Relaxed surfaces of NTi2Au2 (P-3m1)

Miller indices refer to the conventional cell with roughly a = 3.0 Å, c = 9.0 Å. A slab's termination, or an adsorbate's site, needn't be the most stable one. Unless it was free, the lattice is the bulk crystal's, which may come from another functional.

A (0001) slab (4 Au, 2 N and 4 Ti atoms), relaxed in r2SCAN:
10
Lattice="3.0331 0 0 -1.5166 2.6268 0 0 0 30.2348" pbc="T T F"
Au 0 1.751 7.37
Ti 1.517 0.876 9.498
N 0 0 10.634
Ti 0 1.751 11.751
Au 1.517 0.876 13.914
Au 0 1.751 16.321
Ti 1.517 0.876 18.483
N 0 0 19.601
Ti 0 1.751 20.736
Au 1.517 0.876 22.865
